Relaxed structures from a DFT study of Y in place of Zr paired with a vacancy of O at the 180° domain wall on (100) in polar orthorhombic (Pca21) ZrO2

They can include metastable forms and reference structures, such as a clean host or a free molecule. Learned potentials proposed many of the starting structures, and made any amorphous part.

The defect with the wall at one place (O127YZr63, charge +1), relaxed in r2SCAN+rVV10:
191
Lattice="5.0826 5.0604 0 -5.0826 5.0604 0 -0.0706 -0.079 42.0612" pbc="T T T"
Zr 0.049 4.976 0.184
Zr 0.05 10.036 0.183
O -2.835 5.838 0.612
O 2.243 5.838 0.613
O -1.282 3.453 1.269
O -1.283 8.514 1.271
O 1.257 3.636 1.375
O 1.257 8.698 1.375
O -0.501 0.804 1.965
O -0.5 5.863 1.968
Zr -2.465 4.939 2.474
Zr 2.617 4.939 2.474
Zr 0.033 2.594 2.804
Zr 0.034 7.655 2.804
O -3.134 6.687 3.268
O 1.95 6.687 3.268
O -1.211 3.978 3.877
O 3.871 3.978 3.877
O -3.757 3.956 4.018
O 1.326 3.956 4.018
O -0.625 1.602 4.564
O -0.625 6.663 4.564
Zr -2.488 2.587 5.094
Zr 2.595 2.588 5.094
Zr 0.056 4.939 5.427
Zr 0.056 9.999 5.427
O -3.167 5.926 5.933
O 1.915 5.926 5.933
O -1.208 3.558 6.487
O -1.208 8.619 6.487
O 1.333 3.565 6.657
O 1.333 8.626 6.657
O -0.629 0.865 7.198
O -0.629 5.926 7.198
Zr -2.479 4.934 7.725
Zr 2.603 4.934 7.725
Zr 0.061 2.58 8.054
Zr 0.061 7.641 8.054
O -3.167 6.65 8.576
O 1.916 6.65 8.576
O -1.202 3.952 9.117
O 3.88 3.952 9.117
O -3.743 3.954 9.29
O 1.339 3.953 9.29
O -0.619 1.588 9.838
O -0.619 6.648 9.838
Zr -2.476 2.576 10.353
Zr -2.476 7.636 10.353
Zr 0.07 4.931 10.683
Zr 0.07 9.991 10.683
O -3.152 5.913 11.209
O 1.931 5.913 11.209
O -1.196 3.557 11.751
O -1.196 8.617 11.751
O 1.345 3.547 11.912
O 1.344 8.608 11.912
O -0.595 0.844 12.495
O -0.594 5.905 12.495
Zr -2.469 4.923 12.981
Zr 2.614 4.922 12.98
Zr 0.082 2.577 13.31
Zr 0.082 7.637 13.31
O -3.107 6.676 13.818
O 1.975 6.675 13.818
O -1.203 3.922 14.393
O 3.879 3.922 14.393
O -3.746 3.978 14.513
O 1.337 3.977 14.514
O -0.481 1.633 15.182
O -0.481 6.693 15.183
Zr -2.47 2.555 15.598
Zr -2.47 7.616 15.599
Zr 0.102 4.902 15.922
Zr 0.1 9.962 15.921
O -2.811 5.761 16.343
O 2.273 5.759 16.341
O 1.259 3.329 17.083
O -1.283 3.654 17.087
O 1.258 8.39 17.079
O -1.283 8.712 17.087
O 0.251 0.695 17.83
O 0.254 5.754 17.831
Zr -2.676 4.892 18.213
Zr 2.407 4.895 18.215
Zr -0.097 2.55 18.538
Zr -0.094 7.61 18.536
O -2.08 6.674 19
O 2.999 6.682 18.993
O -3.902 3.958 19.647
O 1.18 3.96 19.655
O -1.365 3.916 19.783
O 3.719 3.912 19.776
O 0.546 1.599 20.353
O 0.541 6.66 20.356
Zr 2.438 2.555 20.822
Zr 2.435 7.616 20.828
Zr -0.094 4.906 21.159
Zr -0.092 9.965 21.154
O -1.954 5.904 21.712
O 3.117 5.883 21.679
O 1.174 8.595 22.243
O 1.178 3.532 22.263
O -1.366 3.53 22.421
O -1.371 8.579 22.416
O 0.6 0.847 22.956
O 0.604 5.888 22.968
Zr 2.455 4.904 23.445
Zr -2.638 4.902 23.459
Zr -0.067 2.568 23.789
Zr -0.091 7.604 23.789
O 3.182 6.607 24.331
O -1.911 6.564 24.444
O -3.918 3.912 24.839
O 1.196 3.937 24.914
O 3.71 3.927 25.019
O -1.369 3.949 25.058
O 0.661 1.56 25.576
O 0.595 6.618 25.605
Zr -2.619 2.532 26.043
Zr 2.484 2.567 26.118
Zr 4.952 4.952 26.379
Zr -0.044 4.873 26.458
O 3.186 5.965 26.985
O -1.79 6.117 27.42
O 1.2 8.633 27.428
O 1.169 3.439 27.53
O -1.385 3.527 27.633
O -1.405 8.71 27.614
O 0.619 0.829 28.194
O 0.741 5.768 28.162
Zr -2.755 4.74 28.669
Zr 2.455 4.893 28.755
Y -0.109 7.548 28.936
Zr -0.101 2.546 29.061
O 3.21 6.577 29.661
O -3.96 3.948 30.163
O 1.119 3.903 30.178
O -1.422 4.001 30.238
O 3.597 3.662 30.345
O 0.714 1.496 30.757
O 0.626 6.564 30.835
Zr -2.7 2.578 31.381
Zr 2.28 2.642 31.577
Zr 4.912 4.891 31.681
Zr -0.142 4.959 31.707
O -1.955 5.956 32.103
O 3.107 5.919 32.23
O 1.076 3.608 32.847
O 1.086 8.625 32.758
O -1.449 3.571 32.928
O -1.443 8.67 33.011
O 0.59 0.927 33.389
O 0.543 5.957 33.489
Zr -2.702 4.94 34.007
Zr 2.387 4.982 34.076
Zr -0.165 2.592 34.386
Zr -0.155 7.652 34.37
O -2.02 6.663 34.826
O 3.09 6.679 34.875
O -3.965 3.985 35.389
O 1.109 3.973 35.426
O -1.428 3.977 35.573
O 3.652 3.966 35.605
O 0.532 1.595 36.105
O 0.536 6.673 36.129
Zr -2.694 2.614 36.68
Zr 2.387 2.598 36.671
Zr -0.15 4.953 37.006
Zr 4.926 4.95 37.011
O -2.018 5.933 37.489
O 3.066 5.942 37.497
O 1.116 3.573 38.049
O 1.115 8.643 38.047
O -1.429 3.569 38.192
O -1.431 8.627 38.199
O 0.49 0.857 38.789
O 0.488 5.912 38.793
Zr -2.674 4.946 39.3
Zr 2.408 4.944 39.301
Zr -0.18 2.6 39.63
Zr -0.182 7.658 39.63
O -2.152 6.742 40.094
O 2.931 6.742 40.096
O -3.896 3.898 40.691
O 1.187 3.899 40.694
O -1.355 4.092 40.797
O 3.727 4.091 40.8
O 0.177 1.697 41.452
O 0.172 6.759 41.455
Zr -2.691 2.56 41.92
Zr 2.393 2.56 41.921

The defect with the wall at one place (O127YZr63, charge +1), relaxed in r2SCAN+rVV10:
191
Lattice="5.0826 5.0604 0 -5.0826 5.0604 0 -0.0706 -0.079 42.0612" pbc="T T T"
Zr 0.075 4.953 0.153
Zr 0.073 10.014 0.153
O -2.806 5.814 0.618
O 2.279 5.812 0.615
O -1.269 3.423 1.272
O -1.269 8.483 1.272
O 1.273 3.612 1.38
O 1.272 8.672 1.378
O -0.479 0.771 1.972
O -0.479 5.831 1.971
Zr -2.45 4.912 2.444
Zr 2.632 4.915 2.445
Zr 0.04 2.57 2.773
Zr 0.042 7.629 2.772
O -3.131 6.652 3.284
O 1.955 6.658 3.276
O -1.209 3.945 3.878
O 3.873 3.944 3.875
O -3.753 3.937 4.024
O 1.327 3.93 4.027
O -0.629 1.576 4.567
O -0.633 6.633 4.566
Zr -2.492 2.556 5.066
Zr -2.492 7.616 5.061
Zr 0.045 4.91 5.403
Zr 0.046 9.973 5.396
O 1.894 5.901 5.942
O -3.202 5.925 5.978
O -1.222 3.537 6.49
O -1.226 8.605 6.482
O 1.324 3.525 6.677
O 1.319 8.59 6.653
O -0.663 0.847 7.199
O -0.674 5.916 7.19
Zr -2.503 4.906 7.697
Zr 2.583 4.909 7.693
Zr 0.039 2.551 8.041
Zr 0.011 7.635 8.018
O 1.826 6.59 8.595
O -3.246 6.546 8.721
O -1.223 3.929 9.11
O 3.845 3.937 9.116
O -3.78 3.95 9.267
O 1.335 3.91 9.299
O -0.689 1.555 9.826
O -0.711 6.635 9.809
Zr -2.538 2.534 10.285
Zr 2.566 2.568 10.375
Zr 0.068 4.951 10.635
Zr 0.014 9.975 10.671
O 1.814 5.987 11.287
O -1.215 3.457 11.726
O -3.394 6.195 11.71
O -1.251 8.644 11.701
O 1.389 8.685 11.792
O 1.297 3.641 11.938
O -0.778 5.836 12.323
O -0.745 0.812 12.453
Zr -2.381 4.756 12.906
Zr 2.616 4.867 13.034
Zr 0.032 2.515 13.168
Y 0.1 7.585 13.268
O 1.91 6.49 13.993
O -1.097 3.849 14.307
O 1.432 3.541 14.527
O -3.608 4.026 14.533
O 3.906 3.967 14.498
O -0.512 1.541 15.008
O -0.897 6.424 14.972
Zr -2.375 2.553 15.627
Zr -2.312 7.669 15.825
Zr 0.155 4.906 15.91
Zr -4.955 4.939 15.954
O 1.944 5.906 16.48
O -3.185 5.963 16.454
O -1.098 3.583 16.958
O -1.094 8.64 17.1
O 1.436 8.601 17.173
O 1.419 3.605 17.25
O -0.6 5.975 17.62
O -0.624 0.916 17.686
Zr -2.402 4.933 18.246
Zr 2.669 4.96 18.323
Zr 0.139 2.572 18.601
Zr 0.142 7.637 18.631
O -3.103 6.64 19.093
O 1.955 6.65 19.128
O -1.131 3.956 19.613
O 3.955 3.961 19.67
O -3.672 3.957 19.821
O 1.41 3.941 19.857
O -0.572 1.583 20.346
O -0.577 6.627 20.332
Zr -2.409 2.592 20.92
Zr -2.412 7.639 20.922
Zr -4.954 4.939 21.246
Zr 0.135 4.936 21.246
O -3.109 5.928 21.743
O 1.975 5.936 21.745
O -1.134 3.565 22.276
O -1.136 8.616 22.288
O 1.404 3.567 22.472
O 1.404 8.626 22.461
O -0.566 0.871 22.995
O -0.565 5.933 22.993
Zr -2.417 4.937 23.549
Zr 2.665 4.936 23.551
Zr 0.13 2.579 23.88
Zr 0.128 7.641 23.879
O -3.1 6.656 24.375
O 1.982 6.656 24.375
O -1.143 3.953 24.918
O 3.94 3.955 24.923
O -3.686 3.958 25.086
O 1.397 3.957 25.09
O -0.547 1.599 25.656
O -0.548 6.659 25.654
Zr -2.422 2.583 26.178
Zr -2.422 7.644 26.18
Zr -4.956 4.931 26.508
Zr 0.127 4.931 26.507
O -3.065 5.889 26.985
O 2.017 5.889 26.985
O -1.162 3.579 27.562
O -1.162 8.638 27.564
O 1.377 3.529 27.69
O 1.377 8.589 27.689
O -0.447 0.811 28.346
O -0.447 5.872 28.346
Zr -2.436 4.942 28.797
Zr 2.646 4.942 28.797
Zr 0.14 2.598 29.118
Zr 0.141 7.658 29.118
O -2.79 6.796 29.512
O 2.293 6.796 29.512
O -1.257 3.838 30.254
O 3.826 3.838 30.254
O -3.799 4.163 30.258
O 1.284 4.163 30.259
O 0.271 1.733 31
O 0.271 6.793 31
Zr -2.651 2.594 31.413
Zr 2.432 2.594 31.413
Zr -0.078 4.939 31.734
Zr -0.078 9.999 31.734
O -2.07 5.863 32.161
O 3.013 5.863 32.161
O 1.191 3.52 32.827
O 1.191 8.58 32.827
O -1.352 3.572 32.944
O -1.352 8.632 32.944
O 0.546 0.821 33.529
O 0.546 5.881 33.529
Zr -2.642 4.92 34.022
Zr 2.441 4.92 34.022
Zr -0.097 2.575 34.353
Zr -0.097 7.635 34.353
O -1.978 6.658 34.846
O 3.104 6.658 34.846
O -3.913 3.951 35.429
O 1.169 3.951 35.429
O -1.373 3.948 35.579
O 3.709 3.948 35.579
O 0.567 1.591 36.147
O 0.567 6.652 36.147
Zr -2.648 2.573 36.645
Zr 2.435 2.573 36.645
Zr -0.103 4.921 36.982
Zr -0.103 9.982 36.982
O -1.979 5.902 37.498
O 3.104 5.902 37.498
O 1.162 3.55 38.057
O 1.162 8.61 38.057
O -1.386 3.532 38.191
O -1.386 8.592 38.191
O 0.526 0.819 38.806
O 0.526 5.88 38.806
Zr -2.637 4.914 39.269
Zr 2.446 4.914 39.269
Zr -0.14 2.57 39.6
Zr -0.14 7.631 39.6
O -2.113 6.71 40.103
O 2.969 6.71 40.101
O -3.867 3.876 40.697
O 1.215 3.875 40.696
O -1.328 4.059 40.799
O 3.755 4.059 40.798
O 0.216 1.677 41.46
O 0.219 6.736 41.459
Zr -2.667 2.534 41.888
Zr 2.416 2.535 41.889

The defect with the wall at one place (O127YZr63, charge +1), relaxed in r2SCAN+rVV10:
191
Lattice="5.0826 5.0604 0 -5.0826 5.0604 0 -0.0706 -0.079 42.0612" pbc="T T T"
Zr 0.06 4.967 0.175
Zr 0.06 10.028 0.175
O -2.819 5.829 0.615
O 2.263 5.829 0.615
O -1.272 3.442 1.272
O -1.272 8.502 1.272
O 1.268 3.629 1.376
O 1.268 8.689 1.376
O -0.485 0.792 1.97
O -0.485 5.852 1.971
Zr -2.452 4.93 2.464
Zr 2.63 4.93 2.464
Zr 0.046 2.585 2.794
Zr 0.046 7.646 2.794
O -3.119 6.678 3.271
O 1.963 6.678 3.271
O -1.199 3.967 3.877
O 3.884 3.967 3.877
O -3.744 3.948 4.019
O 1.339 3.948 4.019
O -0.611 1.595 4.568
O -0.611 6.655 4.568
Zr -2.474 2.578 5.083
Zr -2.474 7.638 5.083
Zr 0.07 4.929 5.416
Zr 0.069 9.99 5.416
O -3.154 5.918 5.936
O 1.929 5.918 5.936
O -1.195 3.551 6.487
O -1.195 8.612 6.487
O 1.347 3.555 6.657
O 1.347 8.616 6.657
O -0.614 0.856 7.201
O -0.614 5.917 7.201
Zr -2.465 4.927 7.714
Zr 2.617 4.927 7.714
Zr 0.076 2.573 8.042
Zr 0.075 7.633 8.042
O -3.152 6.642 8.579
O 1.93 6.642 8.579
O -1.188 3.944 9.116
O 3.895 3.944 9.116
O -3.729 3.948 9.287
O 1.354 3.948 9.288
O -0.604 1.582 9.841
O -0.604 6.642 9.841
Zr -2.461 2.569 10.341
Zr -2.461 7.629 10.342
Zr 0.085 4.923 10.672
Zr 0.085 9.984 10.671
O -3.137 5.907 11.211
O 1.946 5.907 11.211
O -1.18 3.551 11.751
O -1.181 8.612 11.751
O 1.361 3.54 11.911
O 1.36 8.6 11.908
O -0.579 0.837 12.496
O -0.578 5.898 12.497
Zr -2.453 4.917 12.968
Zr 2.629 4.918 12.969
Zr 0.097 2.571 13.299
Zr 0.099 7.633 13.296
O -3.09 6.669 13.819
O 1.992 6.673 13.817
O -1.189 3.915 14.393
O 3.894 3.915 14.393
O -3.73 3.979 14.512
O 1.35 3.972 14.514
O -0.459 1.627 15.18
O -0.461 6.688 15.179
Zr -2.453 2.549 15.586
Zr -2.453 7.61 15.583
Zr 0.111 4.899 15.909
Zr 0.108 9.952 15.912
O 2.301 5.747 16.333
O -2.771 5.765 16.359
O 1.281 3.321 17.095
O -1.263 3.644 17.086
O 1.274 8.381 17.071
O -1.269 8.69 17.088
O 0.266 0.701 17.819
O 0.281 5.741 17.828
Zr -2.665 4.874 18.206
Zr 2.418 4.882 18.197
Zr -0.072 2.554 18.531
Zr -0.081 7.595 18.535
O 3.025 6.676 18.974
O -2.042 6.613 19.099
O -3.909 3.947 19.62
O 3.718 3.91 19.74
O 1.208 3.965 19.688
O -1.359 3.934 19.783
O 0.59 1.598 20.338
O 0.529 6.653 20.371
Zr 2.472 2.567 20.847
Zr 2.452 7.594 20.775
Zr 4.95 4.94 21.114
Zr -0.047 4.865 21.196
O 3.143 5.938 21.678
O -1.821 6.101 22.131
O 1.202 8.62 22.177
O 1.173 3.426 22.28
O -1.405 8.702 22.343
O -1.384 3.519 22.362
O 0.596 0.811 22.933
O 0.716 5.747 22.913
Zr -2.757 4.734 23.403
Zr 2.448 4.885 23.485
Y -0.109 7.545 23.673
Zr -0.102 2.542 23.796
O 3.196 6.577 24.379
O -3.961 3.944 24.901
O 1.119 3.901 24.919
O -1.423 3.994 24.971
O 3.595 3.659 25.076
O 0.713 1.492 25.49
O 0.624 6.562 25.572
Zr 2.381 7.631 26.114
Zr 2.281 2.638 26.311
Zr -0.142 4.954 26.44
Zr -0.168 9.945 26.416
O -1.954 5.951 26.834
O 3.11 5.915 26.96
O 1.087 8.619 27.493
O 1.077 3.602 27.581
O -1.449 3.567 27.664
O -1.442 8.666 27.746
O 0.594 0.923 28.118
O 0.549 5.951 28.219
Zr -2.701 4.935 28.741
Zr 2.387 4.977 28.81
Zr -0.161 2.586 29.119
Zr -0.151 7.646 29.103
O -2.011 6.653 29.561
O 3.099 6.669 29.611
O -3.963 3.98 30.121
O 1.112 3.968 30.159
O -1.426 3.966 30.316
O 3.654 3.953 30.347
O 0.547 1.583 30.825
O 0.552 6.662 30.849
Zr -2.689 2.606 31.418
Zr 2.39 2.59 31.409
Zr 4.929 4.947 31.741
Zr -0.147 4.951 31.737
O -1.995 5.939 32.229
O 3.088 5.947 32.237
O 1.117 3.566 32.776
O 1.115 8.635 32.774
O -1.423 3.58 32.957
O -1.425 8.639 32.964
O 0.549 0.885 33.48
O 0.547 5.941 33.485
Zr -2.687 4.948 34.042
Zr 2.395 4.945 34.043
Zr -0.148 2.59 34.371
Zr -0.15 7.649 34.371
O -1.997 6.662 34.87
O 3.086 6.661 34.871
O -3.963 3.965 35.41
O 1.12 3.965 35.413
O -1.421 3.966 35.586
O 3.662 3.965 35.589
O 0.541 1.598 36.129
O 0.54 6.659 36.131
Zr -2.686 2.591 36.669
Zr 2.397 2.592 36.671
Zr -0.144 4.943 37.003
Zr 4.939 4.943 37.002
O -2.007 5.925 37.502
O 3.076 5.925 37.503
O 1.125 3.571 38.052
O 1.125 8.632 38.051
O -1.42 3.555 38.196
O -1.42 8.615 38.197
O 0.5 0.844 38.797
O 0.5 5.904 38.798
Zr -2.665 4.934 39.293
Zr 2.418 4.934 39.294
Zr -0.169 2.589 39.622
Zr -0.169 7.649 39.622
O -2.139 6.73 40.099
O 2.944 6.73 40.1
O -3.887 3.889 40.696
O 1.196 3.889 40.696
O -1.346 4.08 40.8
O 3.737 4.08 40.801
O 0.192 1.689 41.457
O 0.191 6.75 41.457
Zr -2.679 2.551 41.912
Zr 2.403 2.551 41.912

The defect with the wall at one place (O127YZr63, charge +1), relaxed in r2SCAN+rVV10:
191
Lattice="5.0826 5.0604 0 -5.0826 5.0604 0 -0.0706 -0.079 42.0612" pbc="T T T"
Zr 0.057 4.964 0.174
Zr 0.057 10.024 0.174
O -2.825 5.824 0.615
O 2.258 5.824 0.615
O -1.276 3.436 1.271
O -1.276 8.496 1.271
O 1.263 3.623 1.377
O 1.263 8.684 1.377
O -0.491 0.785 1.97
O -0.491 5.846 1.97
Zr -2.456 4.922 2.464
Zr 2.626 4.922 2.464
Zr 0.041 2.578 2.793
Zr 0.041 7.638 2.793
O -3.126 6.669 3.271
O 1.957 6.669 3.271
O -1.204 3.958 3.877
O 3.879 3.958 3.877
O -3.749 3.938 4.02
O 1.334 3.938 4.02
O -0.617 1.584 4.566
O -0.617 6.644 4.566
Zr -2.48 2.566 5.083
Zr -2.48 7.627 5.083
Zr 0.063 4.919 5.416
Zr 0.063 9.979 5.416
O -3.162 5.907 5.938
O 1.921 5.907 5.937
O -1.201 3.539 6.486
O -1.201 8.599 6.486
O 1.34 3.544 6.659
O 1.34 8.604 6.659
O -0.624 0.844 7.199
O -0.624 5.904 7.199
Zr -2.472 4.912 7.714
Zr 2.61 4.913 7.714
Zr 0.067 2.559 8.042
Zr 0.067 7.619 8.042
O -3.166 6.623 8.583
O 1.917 6.624 8.581
O -1.197 3.927 9.115
O 3.886 3.927 9.115
O -3.736 3.93 9.293
O 1.346 3.929 9.294
O -0.62 1.562 9.833
O -0.621 6.622 9.835
Zr -2.47 2.549 10.343
Zr -2.471 7.61 10.344
Zr 0.073 4.906 10.673
Zr 0.072 9.967 10.669
O -3.162 5.899 11.223
O 1.927 5.893 11.216
O -1.19 3.531 11.748
O -1.191 8.594 11.749
O 1.352 3.524 11.926
O 1.349 8.584 11.919
O -0.614 0.827 12.475
O -0.611 5.894 12.479
Zr -2.464 4.896 12.971
Zr 2.619 4.901 12.97
Zr 0.08 2.539 13.306
Zr 0.077 7.617 13.297
O 1.926 6.623 13.838
O -3.138 6.609 13.865
O -1.189 3.906 14.382
O 3.896 3.913 14.393
O -3.73 3.944 14.543
O 1.362 3.913 14.54
O -0.569 1.569 15.132
O -0.59 6.624 15.135
Zr -2.475 2.538 15.592
Zr -2.46 7.604 15.597
Zr 0.109 4.897 15.903
Zr 0.082 9.943 15.952
O 2.046 5.803 16.395
O -3.097 5.879 16.537
O -1.219 3.55 17.015
O -1.214 8.606 17.039
O 1.307 8.507 17.123
O 1.348 3.443 17.177
O -0.487 0.814 17.817
O -0.303 5.746 17.784
Zr -2.428 4.868 18.212
Zr 2.604 4.935 18.21
Zr 0.053 2.619 18.528
Zr 0.029 7.583 18.566
O 2.265 6.783 18.947
O -2.247 6.659 19.163
O -1.253 3.803 19.736
O 3.824 3.913 19.708
O -3.805 4.155 19.664
O 1.313 4.122 19.752
O 0.502 1.709 20.346
O 0.26 6.785 20.509
Zr 2.386 7.634 20.801
Zr 2.526 2.623 20.877
Zr 4.997 4.999 21.111
Zr -0.017 4.88 21.217
O 3.122 5.975 21.604
O 1.211 8.644 22.212
O 1.2 3.438 22.314
O -1.37 3.599 22.35
O 3.709 3.727 22.335
O -1.854 6.201 22.286
O 0.565 0.834 22.943
O 0.741 5.769 22.908
Zr -2.765 4.769 23.44
Zr 2.464 4.912 23.492
Y -0.135 7.554 23.655
Zr -0.101 2.579 23.797
O 3.179 6.625 24.354
O 1.118 3.938 24.925
O -3.978 3.968 24.921
O -1.428 4.012 24.982
O 3.588 3.685 25.069
O 0.705 1.521 25.487
O 0.607 6.587 25.568
Zr 2.369 7.65 26.114
Zr 2.278 2.66 26.307
Zr 4.915 4.902 26.419
Zr -0.145 4.976 26.442
O -1.965 5.97 26.834
O 3.098 5.929 26.947
O 1.083 8.633 27.502
O 1.073 3.618 27.582
O -1.454 3.585 27.666
O 3.638 3.623 27.743
O 0.587 0.937 28.119
O 0.545 5.968 28.219
Zr -2.706 4.951 28.742
Zr 2.383 4.992 28.808
Zr -0.165 2.603 29.117
Zr -0.155 7.663 29.105
O -2.014 6.668 29.562
O 3.094 6.683 29.607
O -3.966 3.995 30.124
O 1.109 3.983 30.158
O -1.429 3.979 30.316
O 3.65 3.968 30.346
O 0.542 1.598 30.825
O 0.548 6.675 30.849
Zr -2.693 2.617 31.417
Zr 2.387 2.601 31.407
Zr -0.15 4.963 31.736
Zr 4.927 4.959 31.74
O -1.999 5.949 32.228
O 3.085 5.958 32.236
O 1.113 3.575 32.776
O 1.112 8.644 32.774
O -1.426 3.589 32.956
O -1.428 8.648 32.963
O 0.546 0.894 33.48
O 0.544 5.949 33.485
Zr -2.69 4.955 34.042
Zr 2.392 4.952 34.042
Zr -0.151 2.598 34.37
Zr -0.153 7.657 34.37
O -2 6.668 34.869
O 3.084 6.668 34.87
O -3.966 3.971 35.41
O 1.117 3.97 35.413
O -1.424 3.972 35.585
O 3.659 3.97 35.588
O 0.538 1.603 36.128
O 0.537 6.664 36.13
Zr -2.688 2.595 36.668
Zr 2.394 2.595 36.669
Zr -0.146 4.947 37.002
Zr 4.936 4.947 37.001
O -2.01 5.928 37.502
O 3.072 5.928 37.502
O 1.122 3.572 38.051
O 1.122 8.633 38.05
O -1.423 3.556 38.195
O -1.423 8.617 38.196
O 0.498 0.845 38.797
O 0.497 5.905 38.797
Zr -2.668 4.934 39.292
Zr 2.415 4.934 39.292
Zr -0.172 2.59 39.621
Zr -0.172 7.65 39.621
O -2.141 6.729 40.099
O 2.942 6.729 40.099
O -3.889 3.887 40.695
O 1.193 3.887 40.695
O -1.349 4.078 40.8
O 3.733 4.078 40.8
O 0.19 1.686 41.456
O 0.189 6.747 41.456
Zr -2.684 2.546 41.911
Zr 2.399 2.546 41.911

The defect with the wall at one place (O127YZr63, charge +1), relaxed in r2SCAN+rVV10:
191
Lattice="5.0826 5.0604 0 -5.0826 5.0604 0 -0.0706 -0.079 42.0612" pbc="T T T"
Zr -4.98 4.967 0.174
Zr 0.101 4.968 0.174
O -2.783 5.823 0.612
O 2.292 5.824 0.613
O -1.24 3.437 1.27
O -1.24 8.498 1.271
O 1.3 3.623 1.376
O 1.299 8.685 1.377
O -0.459 0.786 1.965
O -0.457 5.845 1.969
Zr -2.426 4.925 2.463
Zr 2.655 4.924 2.462
Zr 0.067 2.58 2.791
Zr 0.067 7.641 2.792
O -3.102 6.669 3.266
O 1.981 6.67 3.267
O -1.184 3.957 3.875
O 3.899 3.958 3.875
O -3.729 3.939 4.019
O 1.353 3.94 4.019
O -0.601 1.585 4.561
O -0.602 6.646 4.562
Zr -2.467 2.565 5.081
Zr -2.467 7.626 5.081
Zr 0.073 4.918 5.414
Zr 0.073 9.979 5.414
O -3.156 5.909 5.933
O 1.927 5.909 5.933
O -1.197 3.54 6.483
O -1.198 8.6 6.483
O 1.343 3.544 6.658
O 1.343 8.604 6.658
O -0.627 0.844 7.192
O -0.627 5.904 7.193
Zr -2.476 4.915 7.712
Zr 2.606 4.914 7.712
Zr 0.059 2.56 8.039
Zr 0.059 7.621 8.038
O -3.18 6.621 8.577
O 1.903 6.621 8.577
O -1.211 3.926 9.111
O 3.872 3.926 9.111
O -3.751 3.928 9.294
O 1.331 3.928 9.295
O -0.644 1.56 9.825
O -0.644 6.62 9.825
Zr -2.492 2.547 10.341
Zr -2.492 7.607 10.342
Zr 0.045 4.905 10.667
Zr 0.045 9.966 10.666
O -3.196 5.901 11.217
O 1.888 5.901 11.217
O -1.223 3.533 11.742
O -1.223 8.594 11.741
O 1.318 3.528 11.931
O 1.318 8.587 11.927
O -0.661 0.835 12.46
O -0.661 5.895 12.46
Zr -2.504 4.9 12.971
Zr 2.579 4.902 12.971
Zr 0.032 2.546 13.296
Zr 0.033 7.606 13.295
O -3.213 6.603 13.854
O 1.869 6.603 13.855
O -1.238 3.907 14.377
O 3.845 3.905 14.373
O -3.778 3.918 14.56
O 1.304 3.913 14.568
O -0.674 1.543 15.095
O -0.675 6.601 15.097
Zr -2.52 2.531 15.602
Zr -2.519 7.59 15.597
Zr 0.019 4.89 15.93
Zr 0.018 9.952 15.923
O -3.229 5.891 16.497
O 1.86 5.882 16.491
O -1.248 3.523 17.013
O -1.25 8.586 17
O 1.293 3.504 17.208
O 1.289 8.558 17.181
O -0.687 0.828 17.738
O -0.694 5.884 17.738
Zr -2.534 4.888 18.225
Zr 2.558 4.875 18.228
Zr -0.002 7.595 18.55
Zr 0.013 2.536 18.571
O 1.825 6.565 19.132
O -3.245 6.582 19.165
O 3.823 3.879 19.622
O -1.261 3.893 19.652
O -3.794 3.924 19.763
O 1.28 3.927 19.855
O -0.712 1.53 20.388
O -0.665 6.601 20.426
Zr -2.565 2.504 20.804
Zr 2.543 2.546 20.888
Zr 0.003 4.875 21.235
Zr 0.037 9.949 21.17
O -3.196 5.931 21.872
O 1.77 5.913 21.889
O -1.296 8.659 22.224
O -1.288 3.478 22.261
O 1.337 8.567 22.267
O 1.254 3.432 22.484
O -0.43 0.67 23.074
O -0.803 5.746 23.141
Zr -2.532 4.725 23.42
Zr 2.66 4.878 23.521
Zr -0.099 2.546 23.817
Y 0.164 7.54 23.752
O 2.73 6.796 24.264
O -3.76 4.102 24.973
O 1.298 4.101 24.971
O -1.297 8.744 25.026
O -1.234 3.806 25.067
O 0.825 1.569 25.394
O 0.584 6.702 25.735
Zr -2.629 2.577 26.178
Zr 2.437 2.689 26.264
Zr -0.034 4.972 26.449
Zr 0.011 9.972 26.438
O -1.911 5.945 26.806
O 3.264 5.923 26.891
O 1.214 3.597 27.573
O 1.211 8.646 27.557
O -1.323 3.622 27.715
O -1.307 8.678 27.715
O 0.697 0.951 28.111
O 0.685 5.953 28.249
Zr -2.585 4.966 28.761
Zr 2.512 4.978 28.8
Zr -0.044 2.618 29.118
Zr -0.028 7.66 29.114
O -1.89 6.683 29.562
O 3.204 6.684 29.592
O -3.85 4.004 30.14
O 1.233 3.992 30.159
O -1.312 3.978 30.335
O 3.77 3.973 30.337
O 0.659 1.601 30.824
O 0.654 6.686 30.864
Zr -2.582 2.62 31.421
Zr 2.499 2.61 31.411
Zr -0.042 4.968 31.742
Zr -0.045 10.026 31.742
O -1.896 5.954 32.231
O 3.189 5.96 32.235
O 1.216 3.578 32.776
O 1.216 8.646 32.779
O -1.324 3.595 32.963
O -1.325 8.653 32.96
O 0.644 0.898 33.483
O 0.642 5.952 33.493
Zr -2.595 4.957 34.045
Zr 2.488 4.954 34.044
Zr -0.06 2.601 34.373
Zr -0.061 7.66 34.373
O -1.912 6.674 34.872
O 3.171 6.672 34.872
O -3.88 3.976 35.411
O 1.203 3.975 35.413
O -1.34 3.974 35.588
O 3.743 3.974 35.588
O 0.619 1.606 36.132
O 0.617 6.668 36.135
Zr -2.611 2.6 36.67
Zr 2.472 2.6 36.671
Zr -0.072 4.952 37.004
Zr -0.072 10.013 37.003
O -1.939 5.931 37.504
O 3.144 5.931 37.505
O 1.19 3.575 38.051
O 1.19 8.636 38.05
O -1.355 3.561 38.196
O -1.355 8.622 38.196
O 0.561 0.847 38.8
O 0.562 5.908 38.801
Zr -2.607 4.935 39.293
Zr 2.476 4.936 39.294
Zr -0.114 2.592 39.622
Zr -0.115 7.652 39.621
O -2.087 6.734 40.099
O 2.998 6.732 40.102
O -3.838 3.89 40.694
O 1.245 3.891 40.694
O -1.297 4.081 40.799
O 3.785 4.081 40.8
O 0.244 1.69 41.457
O 0.236 6.753 41.458
Zr -2.642 2.547 41.911
Zr 2.442 2.546 41.91
